Relaxed structures: Sr0.5Pb0.5TiO3/SrHfO3 on KTaO3(001)

Each layer is strained to the substrate's lattice, and an alloy is one ordered cell. In a superlattice, the layers' middles were held while the interfaces relaxed.

A superlattice of the two layers (Hf13O72Pb6Sr18Ti11), relaxed in r2SCAN:
120
Lattice="5.643 0 0 0 5.643 0 0 -0.0114 48.4951" pbc="T T T"
O 0.122 5.557 1.908
Sr 2.801 0.064 1.95
O 2.709 2.75 1.96
Pb 5.633 3.082 1.959
O 4.194 4.203 3.749
Ti 0 0.168 3.847
O 4.224 1.345 3.809
Ti 2.824 2.925 3.88
O 1.424 4.175 3.95
O 1.443 1.317 3.97
Sr 2.838 0.062 5.82
O 2.956 2.817 5.815
Pb 0.022 2.989 5.827
O 5.5 5.536 5.801
O 1.425 1.397 7.63
O 1.428 4.25 7.642
Ti 0 0 7.741
Ti 2.821 2.821 7.741
O 4.215 1.393 7.841
O 4.218 4.246 7.853
O 0.152 0.008 9.677
Sr 2.808 0.001 9.677
O 2.684 2.812 9.677
Pb 5.606 2.823 9.677
O 4.215 1.393 11.513
O 4.218 4.246 11.5
Ti 0 0 11.612
Ti 2.821 2.821 11.612
O 1.425 1.397 11.724
O 1.428 4.25 11.711
Sr 2.835 -0.001 13.547
Pb 0.037 2.82 13.547
O 2.959 2.831 13.547
O 5.491 5.635 13.547
O 1.48 1.394 15.384
O 1.485 4.241 15.402
Ti 5.53 0.022 15.5
Ti 2.688 2.827 15.473
O 4.26 1.38 15.558
O 4.267 4.257 15.587
O 0.148 -0.002 17.421
Sr 2.716 0.019 17.417
O 2.859 2.794 17.423
Pb 5.371 2.892 17.423
O 4.271 1.382 19.318
O 4.268 4.264 19.271
Ti 5.536 0.039 19.351
O 1.495 1.377 19.438
Ti 2.652 2.833 19.367
O 1.485 4.24 19.399
Sr 2.767 0.026 21.262
O 2.989 2.858 21.303
Pb 5.473 2.927 21.293
O 5.588 5.559 21.305
Hf 5.628 0.011 23.398
O 3.881 1.072 23.417
O 1.078 1.739 23.377
Hf 2.798 2.829 23.404
O 1.748 4.58 23.379
O 4.562 3.896 23.485
O 0.039 0.021 25.486
Sr 2.805 0.003 25.48
Sr 0.003 2.815 25.498
O 2.767 2.808 25.485
O 3.891 4.567 27.541
Hf 5.639 -0.001 27.575
O 1.745 1.07 27.607
O 4.565 1.747 27.561
Hf 2.816 2.819 27.577
O 1.067 3.892 27.597
Sr 2.83 -0.006 29.664
O 5.603 -0.006 29.664
O 2.852 2.827 29.664
Sr 5.634 2.817 29.666
O 1.071 1.746 31.735
O 1.751 4.568 31.735
Hf 0 -0.004 31.753
O 3.892 1.066 31.771
Hf 2.821 2.817 31.753
O 4.572 3.888 31.771
O 0.029 -0.005 33.846
Sr 2.814 -0.005 33.846
Sr 0.008 2.816 33.846
O 2.793 2.816 33.846
Hf 0 -0.006 35.938
O 4.572 1.745 35.921
Hf 2.821 2.815 35.938
O 3.892 4.566 35.921
O 1.751 1.065 35.956
O 1.071 3.886 35.956
Sr 2.829 -0.007 38.031
O 5.614 -0.007 38.031
O 2.85 2.814 38.031
Sr 5.635 2.814 38.031
Hf 0.002 -0.003 40.124
O 3.895 1.068 40.145
O 1.067 1.748 40.085
Hf 2.818 2.816 40.118
O 1.751 4.568 40.095
O 4.566 3.892 40.157
O 0.076 0.003 42.216
Sr 2.8 0.007 42.21
Sr 0.014 2.823 42.213
O 2.75 2.79 42.204
O 3.891 4.57 44.222
Hf 5.637 -0.004 44.306
O 4.579 1.748 44.257
Hf 2.826 2.816 44.286
O 1.076 3.893 44.349
O 1.744 1.07 44.377
O 2.945 2.84 46.355
Sr 5.628 2.839 46.413
Sr 2.829 5.625 46.416
O 5.527 5.588 46.41
O 1.22 1.487 48.251
O 1.545 4.413 48.329
Ti 5.639 0.031 48.361
O 4.076 1.14 48.435
Hf 2.818 2.815 48.406
O 4.448 4.065 48.472
